Relaxed structures: Pnnm CaCl2(100) on Fd-3m Si(111)

5 cells of CaCl2(100) on 10 of Si(111), with [01-2] along [2-31]; the film is strained by −1.1% and −3.6% in the plane and +2.8% along its normal. The learned potential PET-MAD placed the film on the substrate, for up to three pairs of terminations. DFT then relaxed up to 6 Å on each side of the interface, with the rest of the substrate held and the rest of the film rigid, and the same atoms of each slab alone.

The interface (30 Ca, 60 Cl, 10 H and 160 Si atoms), relaxed in r2SCAN+rVV10:
260
Lattice="-1.9202 9.9774 0 -11.5209 -6.6516 0 0 0 60.48" pbc="T T F"
H -11.509 -6.646 7.828
H -9.589 -3.32 7.828
H -5.749 -3.32 7.828
H -11.509 0.006 7.828
H -7.669 0.006 7.828
H -3.829 0.006 7.828
H -9.589 3.332 7.828
H -5.749 3.332 7.828
H -1.909 3.332 7.828
H -3.829 6.657 7.828
Si -11.512 -6.648 9.321
Si -9.592 -3.322 9.321
Si -5.752 -3.322 9.321
Si -11.512 0.004 9.321
Si -7.672 0.004 9.321
Si -3.832 0.004 9.321
Si -9.592 3.33 9.321
Si -5.752 3.33 9.321
Si -1.911 3.33 9.321
Si -3.832 6.656 9.321
Si -11.513 -2.215 10.078
Si -7.673 -2.215 10.078
Si -9.593 1.111 10.078
Si -5.753 1.111 10.078
Si -1.913 1.111 10.078
Si -11.513 4.437 10.078
Si -7.673 4.437 10.078
Si -3.833 4.437 10.078
Si -5.753 7.763 10.078
Si -1.913 7.763 10.078
Si -11.512 -2.214 12.427
Si -7.671 -2.214 12.427
Si -9.591 1.112 12.427
Si -5.751 1.112 12.427
Si -1.911 1.112 12.427
Si -11.512 4.438 12.427
Si -7.671 4.438 12.427
Si -3.831 4.438 12.427
Si -5.751 7.764 12.427
Si -1.911 7.764 12.427
Si -11.511 -4.431 13.206
Si -9.591 -1.106 13.206
Si -5.751 -1.106 13.206
Si -11.511 2.22 13.206
Si -7.671 2.22 13.206
Si -3.831 2.22 13.206
Si -9.591 5.546 13.206
Si -5.751 5.546 13.206
Si -1.911 5.546 13.206
Si -3.831 8.872 13.206
Si -11.521 -4.434 15.553
Si -7.681 -4.434 15.553
Si -9.601 -1.109 15.553
Si -5.76 -1.109 15.553
Si -1.92 -1.109 15.553
Si -11.521 2.217 15.553
Si -7.681 2.217 15.553
Si -3.84 2.217 15.553
Si -5.76 5.543 15.553
Si -1.92 5.543 15.553
Si -9.601 -3.326 16.337
Si -5.76 -3.326 16.337
Si -11.521 0 16.337
Si -7.681 0 16.337
Si -3.84 0 16.337
Si 0 0 16.337
Si -9.601 3.326 16.337
Si -5.76 3.326 16.337
Si -1.92 3.326 16.337
Si -3.84 6.652 16.337
Si -9.601 -3.326 18.688
Si -5.76 -3.326 18.688
Si -11.521 0 18.688
Si -7.681 0 18.688
Si -3.84 0 18.688
Si 0 0 18.688
Si -9.601 3.326 18.688
Si -5.76 3.326 18.688
Si -1.92 3.326 18.688
Si -3.84 6.652 18.688
Si -9.601 -5.543 19.472
Si -11.521 -2.217 19.472
Si -7.681 -2.217 19.472
Si -3.84 -2.217 19.472
Si -9.601 1.109 19.472
Si -5.76 1.109 19.472
Si -1.92 1.109 19.472
Si -7.681 4.434 19.472
Si -3.84 4.434 19.472
Si -1.92 7.76 19.472
Si -9.601 -5.543 21.824
Si -11.521 -2.217 21.824
Si -7.681 -2.217 21.824
Si -3.84 -2.217 21.824
Si -9.601 1.109 21.824
Si -5.76 1.109 21.824
Si -1.92 1.109 21.824
Si -7.681 4.434 21.824
Si -3.84 4.434 21.824
Si -1.92 7.76 21.824
Si -11.521 -4.434 22.608
Si -7.681 -4.434 22.608
Si -9.601 -1.109 22.608
Si -5.76 -1.109 22.608
Si -1.92 -1.109 22.608
Si -11.521 2.217 22.608
Si -7.681 2.217 22.608
Si -3.84 2.217 22.608
Si -5.76 5.543 22.608
Si -1.92 5.543 22.608
Si -11.521 -4.434 24.96
Si -7.681 -4.434 24.96
Si -9.601 -1.109 24.96
Si -5.76 -1.109 24.96
Si -1.92 -1.109 24.96
Si -11.521 2.217 24.96
Si -7.681 2.217 24.96
Si -3.84 2.217 24.96
Si -5.76 5.543 24.96
Si -1.92 5.543 24.96
Si -9.601 -3.326 25.744
Si -5.76 -3.326 25.744
Si -11.521 0 25.744
Si -7.681 0 25.744
Si -3.84 0 25.744
Si 0 0 25.744
Si -9.601 3.326 25.744
Si -5.76 3.326 25.744
Si -1.92 3.326 25.744
Si -3.84 6.652 25.744
Si -9.599 -3.322 28.093
Si -11.533 0.014 28.095
Si -7.67 -0.004 28.1
Si -3.837 0.003 28.098
Si -9.595 3.331 28.088
Si -5.767 3.333 28.105
Si -1.933 3.299 28.092
Si -7.678 6.637 28.105
Si -3.823 6.639 28.091
Si -1.926 9.967 28.106
Si -11.537 -2.214 28.832
Si -9.599 -5.541 28.863
Si -7.676 -2.225 28.894
Si -9.595 1.109 28.859
Si -5.759 1.113 28.888
Si -1.914 1.089 28.924
Si -7.693 4.428 28.924
Si -3.833 4.425 28.89
Si -5.745 7.751 28.852
Si -1.925 7.759 28.924
Si -9.514 -5.49 31.218
Si -11.645 -2.166 31.177
Si -9.509 1.174 31.215
Si -5.729 1.195 31.24
Si -3.768 4.388 31.241
Si -5.649 7.779 31.202
Si -7.669 -2.324 31.274
Si -1.996 1.031 31.294
Si -7.761 4.374 31.295
Si -1.999 7.722 31.293
Si -11.541 -4.44 31.776
Si -9.63 -1.106 31.771
Si -5.717 -1.093 31.794
Si -11.535 2.218 31.839
Si -5.761 5.496 31.804
Si -7.627 2.194 32.246
Si -3.813 2.232 32.188
Si -1.959 5.552 32.239
Si -9.598 5.514 32.323
Si -3.829 8.852 32.296
Cl -11.46 -4.32 34.021
Cl -5.53 -1.128 34.005
Cl -9.79 -1.034 34.018
Cl -11.469 2.32 34.028
Cl -5.747 5.409 34
Ca -4.636 1.401 34.861
Ca -8.845 2.702 34.946
Ca -1.095 4.756 35.005
Ca -4.447 7.612 35.042
Ca -8.856 -3.482 35.066
Cl -2.193 6.802 36.388
Cl -6.562 2.33 36.484
Cl -2.972 3.13 36.507
Cl -3.47 -0.355 36.593
Cl -9.464 4.737 36.607
Cl -7.327 -1.719 36.662
Cl -11.288 -6.162 36.847
Cl -10.792 -2.625 36.87
Cl -10.055 1.176 36.878
Cl -5.707 6.109 37.106
Ca -6.19 -3.557 38.316
Ca -1.9 1.103 38.281
Ca -12.355 1.762 38.26
Ca -5.064 3.778 38.315
Ca -9.282 -0.921 38.362
Cl -8.387 -2.981 39.808
Cl -11.459 -0.32 39.808
Cl -4.163 1.675 39.808
Cl -7.235 4.336 39.808
Cl -3.011 8.992 39.808
Cl -12.034 -3.979 39.986
Cl -4.737 -1.983 39.986
Cl -7.81 0.677 39.986
Cl -10.882 3.338 39.986
Cl -3.585 5.333 39.986
Ca -9.84 -4.566 41.493
Ca -5.616 0.09 41.493
Ca -8.688 2.751 41.493
Ca -1.391 4.746 41.493
Ca -4.464 7.407 41.493
Cl -10.721 -2.492 43.002
Cl -3.425 -0.496 43.002
Cl -6.497 2.164 43.002
Cl -9.569 4.825 43.002
Cl -2.273 6.821 43.002
Cl -11.299 -6.151 43.168
Cl -7.075 -1.495 43.168
Cl -10.147 1.165 43.168
Cl -2.851 3.161 43.168
Cl -5.923 5.821 43.168
Ca -6.192 -3.564 44.68
Ca -9.265 -0.903 44.68
Ca -1.968 1.093 44.68
Ca -12.337 1.758 44.68
Ca -5.04 3.753 44.68
Cl -8.387 -2.981 46.186
Cl -11.459 -0.32 46.186
Cl -4.163 1.675 46.186
Cl -7.235 4.336 46.186
Cl -3.011 8.992 46.186
Cl -12.034 -3.979 46.364
Cl -4.737 -1.983 46.364
Cl -7.81 0.677 46.364
Cl -10.882 3.338 46.364
Cl -3.585 5.333 46.364
Ca -9.851 -4.571 47.879
Ca -5.627 0.085 47.879
Ca -8.699 2.746 47.879
Ca -1.403 4.741 47.879
Ca -4.475 7.402 47.879
Cl -11.379 -6.253 49.369
Cl -7.155 -1.597 49.369
Cl -10.227 1.063 49.369
Cl -2.931 3.059 49.369
Cl -6.003 5.719 49.369
Cl -10.845 -2.621 49.527
Cl -3.549 -0.625 49.527
Cl -6.621 2.035 49.527
Cl -9.693 4.696 49.527
Cl -2.397 6.691 49.527
Ca -9.281 -0.943 51.012
Ca -1.985 1.052 51.012
Ca -12.354 1.717 51.012
Ca -5.057 3.713 51.012
Ca -8.129 6.373 51.012
Cl -7.995 -2.56 52.643
Cl -11.068 0.101 52.643
Cl -3.771 2.096 52.643
Cl -6.843 4.757 52.643
Cl -2.619 9.413 52.643

The strained slab of Pnnm CaCl2(100) alone (30 Ca and 60 Cl atoms), relaxed in r2SCAN+rVV10:
90
Lattice="-1.9202 9.9774 0 -11.5209 -6.6516 0 0 0 33.6" pbc="T T F"
Cl -11.636 -3.586 7.284
Cl -4.343 -1.599 7.286
Cl -7.416 1.065 7.294
Cl -10.484 3.722 7.294
Cl -3.191 5.721 7.287
Ca -9.832 -4.606 8.894
Ca -5.606 0.046 8.896
Ca -8.671 2.716 8.904
Ca -1.38 4.709 8.894
Ca -4.455 7.366 8.895
Cl -11.397 -6.283 10.372
Cl -7.173 -1.632 10.367
Cl -10.24 1.034 10.372
Cl -2.943 3.03 10.373
Cl -6.024 5.683 10.364
Cl -10.774 -2.596 10.534
Cl -3.478 -0.606 10.537
Cl -6.544 2.051 10.541
Cl -9.628 4.718 10.541
Cl -2.326 6.715 10.536
Ca -9.252 -0.919 12.018
Ca -1.956 1.077 12.02
Ca -12.323 1.743 12.018
Ca -5.026 3.739 12.019
Ca -8.101 6.398 12.018
Cl -8.365 -2.991 13.529
Cl -11.437 -0.33 13.529
Cl -4.141 1.665 13.529
Cl -7.213 4.326 13.529
Cl -2.989 8.982 13.529
Cl -12.012 -3.989 13.707
Cl -4.715 -1.993 13.707
Cl -7.788 0.667 13.707
Cl -10.86 3.328 13.707
Cl -3.563 5.323 13.707
Ca -9.818 -4.576 15.214
Ca -5.594 0.08 15.214
Ca -8.666 2.741 15.214
Ca -1.369 4.736 15.214
Ca -4.442 7.397 15.214
Cl -10.699 -2.502 16.724
Cl -3.403 -0.506 16.724
Cl -6.475 2.155 16.724
Cl -9.547 4.815 16.724
Cl -2.251 6.811 16.724
Cl -11.277 -6.161 16.889
Cl -7.053 -1.505 16.889
Cl -10.125 1.156 16.889
Cl -2.829 3.151 16.889
Cl -5.901 5.812 16.889
Ca -9.243 -0.913 18.401
Ca -1.946 1.083 18.401
Ca -12.315 1.748 18.401
Ca -5.018 3.743 18.401
Ca -8.091 6.404 18.401
Cl -8.365 -2.991 19.907
Cl -11.437 -0.33 19.907
Cl -4.141 1.665 19.907
Cl -7.213 4.326 19.907
Cl -2.989 8.982 19.907
Cl -12.012 -3.989 20.085
Cl -4.715 -1.993 20.085
Cl -7.788 0.667 20.085
Cl -10.86 3.328 20.085
Cl -3.563 5.323 20.085
Ca -9.829 -4.581 21.6
Ca -5.605 0.075 21.6
Ca -8.677 2.736 21.6
Ca -1.381 4.731 21.6
Ca -4.453 7.392 21.6
Cl -11.357 -6.263 23.09
Cl -7.133 -1.607 23.09
Cl -10.205 1.053 23.09
Cl -2.909 3.049 23.09
Cl -5.981 5.709 23.09
Cl -10.823 -2.631 23.248
Cl -3.527 -0.635 23.248
Cl -6.599 2.025 23.248
Cl -9.671 4.686 23.248
Cl -2.374 6.681 23.248
Ca -9.259 -0.953 24.733
Ca -1.963 1.042 24.733
Ca -12.332 1.707 24.733
Ca -5.035 3.703 24.733
Ca -8.107 6.363 24.733
Cl -7.973 -2.57 26.364
Cl -11.046 0.091 26.364
Cl -3.749 2.086 26.364
Cl -6.821 4.747 26.364
Cl -2.597 9.403 26.364
